Relaxed crystal structures

Ba5Mn5O14 (Ama2), relaxed in r2SCAN:
{"group": "Ama2", "cell": {"a": 23.331, "b": 9.817, "c": 5.701}, "sites": [["Ba", "4b", 0.25, 0.0029, 0], ["Ba", "8c", 0.046, 0.1675, 0.4928], ["Ba", "8c", 0.1416, 0.3378, 0.0033], ["Mn", "4a", 0, 0, 0.9873], ["Mn", "8c", 0.1068, 0.5025, 0.496], ["Mn", "8c", 0.193, 0.1674, 0.4954], ["O", "4b", 0.25, 0.0302, 0.5197], ["O", "4b", 0.25, 0.2478, 0.3032], ["O", "8c", 0.052, 0.4256, 0.2673], ["O", "8c", 0.0518, 0.427, 0.7102], ["O", "8c", 0.0517, 0.1483, 0.9903], ["O", "8c", 0.1481, 0.0828, 0.237], ["O", "8c", 0.1518, 0.3379, 0.5083], ["O", "8c", 0.1516, 0.0893, 0.7554]]}

PtCrO4 (Cmmm), relaxed in r2SCAN:
{"group": "Cmmm", "cell": {"a": 6.316, "b": 6.349, "c": 3.046}, "sites": [["Cr", "2a", 0, 0, 0], ["Pt", "2c", 0.5, 0, 0.5], ["O", "4h", 0.1876, 0, 0.5], ["O", "4i", 0, 0.3009, 0]]}

PtCrO4 (Cmmm), relaxed in HSE06:
{"group": "Cmmm", "cell": {"a": 6.327, "b": 6.257, "c": 3.028}, "sites": [["Cr", "2a", 0, 0, 0], ["Pt", "2c", 0.5, 0, 0.5], ["O", "4h", 0.1873, 0, 0.5], ["O", "4i", 0, 0.2982, 0]]}

La11V12O36 (P1), relaxed in r2SCAN:
{"group": "P1", "cell": {"a": 7.859, "b": 9.506, "c": 10.959, "alpha": 73.26, "beta": 90.31, "gamma": 65.71}, "sites": [["La", "1a", 0, 0, 0], ["La", "1a", 0.0188, 0.9879, 0.5237], ["La", "1a", 0.1555, 0.6729, 0.3384], ["La", "1a", 0.324, 0.3436, 0.6739], ["La", "1a", 0.3443, 0.3359, 0.1709], ["La", "1a", 0.4928, 1.0031, 0.0049], ["La", "1a", 0.5094, 0.9949, 0.5199], ["La", "1a", 0.6618, 0.6742, 0.3378], ["La", "1a", 0.6873, 0.6552, 0.8522], ["La", "1a", 0.8274, 0.3366, 0.674], ["La", "1a", 0.8468, 0.3236, 0.1842], ["V", "1a", 0.0864, 0.3341, 0.4253], ["V", "1a", 0.09, 0.3341, 0.9232], ["V", "1a", 0.2536, 0.9998, 0.262], ["V", "1a", 0.2579, 0.9858, 0.7626], ["V", "1a", 0.4183, 0.6658, 0.6017], ["V", "1a", 0.4199, 0.6622, 0.0937], ["V", "1a", 0.5853, 0.335, 0.9271], ["V", "1a", 0.5848, 0.3338, 0.4276], ["V", "1a", 0.7527, 1.0002, 0.2624], ["V", "1a", 0.7579, 0.9926, 0.7641], ["V", "1a", 0.9219, 0.6644, 0.6007], ["V", "1a", 0.9237, 0.6684, 0.0889], ["O", "1a", -0.0048, 1.0102, 0.2942], ["O", "1a", 0.0099, 0.509, 0.7677], ["O", "1a", 0.1547, 0.1424, 0.084], ["O", "1a", 0.1792, 0.6578, 0.5667], ["O", "1a", 0.1905, 0.1913, 0.3193], ["O", "1a", 0.1915, 0.6324, 0.1087], ["O", "1a", 0.1957, 0.1773, 0.8209], ["O", "1a", 0.2061, 0.1394, 0.5848], ["O", "1a", 0.3136, 0.8602, 0.9438], ["O", "1a", 0.3225, 0.8187, 0.6964], ["O", "1a", 0.3119, 0.3744, 0.4293], ["O", "1a", 0.3237, 0.8085, 0.2033], ["O", "1a", 0.3438, 0.3132, 0.9577], ["O", "1a", 0.3476, 0.8547, 0.4407], ["O", "1a", 0.5055, 0.4716, 0.7494], ["O", "1a", 0.5128, 0.987, 0.233], ["O", "1a", 0.5247, 0.9613, 0.7679], ["O", "1a", 0.5368, 0.5183, 0.4933], ["O", "1a", 0.5331, 0.5097, 1.0001], ["O", "1a", 0.5334, 0.4768, 0.2544], ["O", "1a", 0.635, 0.1907, 0.6038], ["O", "1a", 0.6245, 0.1547, 0.3613], ["O", "1a", 0.6516, 0.6977, 0.0956], ["O", "1a", 0.66, 0.1424, 0.8659], ["O", "1a", 0.6635, 0.6729, 0.6225], ["O", "1a", 0.6853, 0.1836, 0.1047], ["O", "1a", 0.8258, 0.8121, 0.4189], ["O", "1a", 0.8381, 0.8606, 0.651], ["O", "1a", 0.8443, 0.322, 0.9026], ["O", "1a", 0.8601, 0.2909, 0.4297], ["O", "1a", 0.8558, 0.8125, 0.9261], ["O", "1a", 0.875, 0.8491, 0.1602], ["O", "1a", 0.9699, 0.5268, 0.2657], ["O", "1a", 0.9724, 0.4783, 0.0326], ["O", "1a", 0.9833, 0.0358, 0.7544], ["O", "1a", 0.9818, 0.4795, 0.529]]}
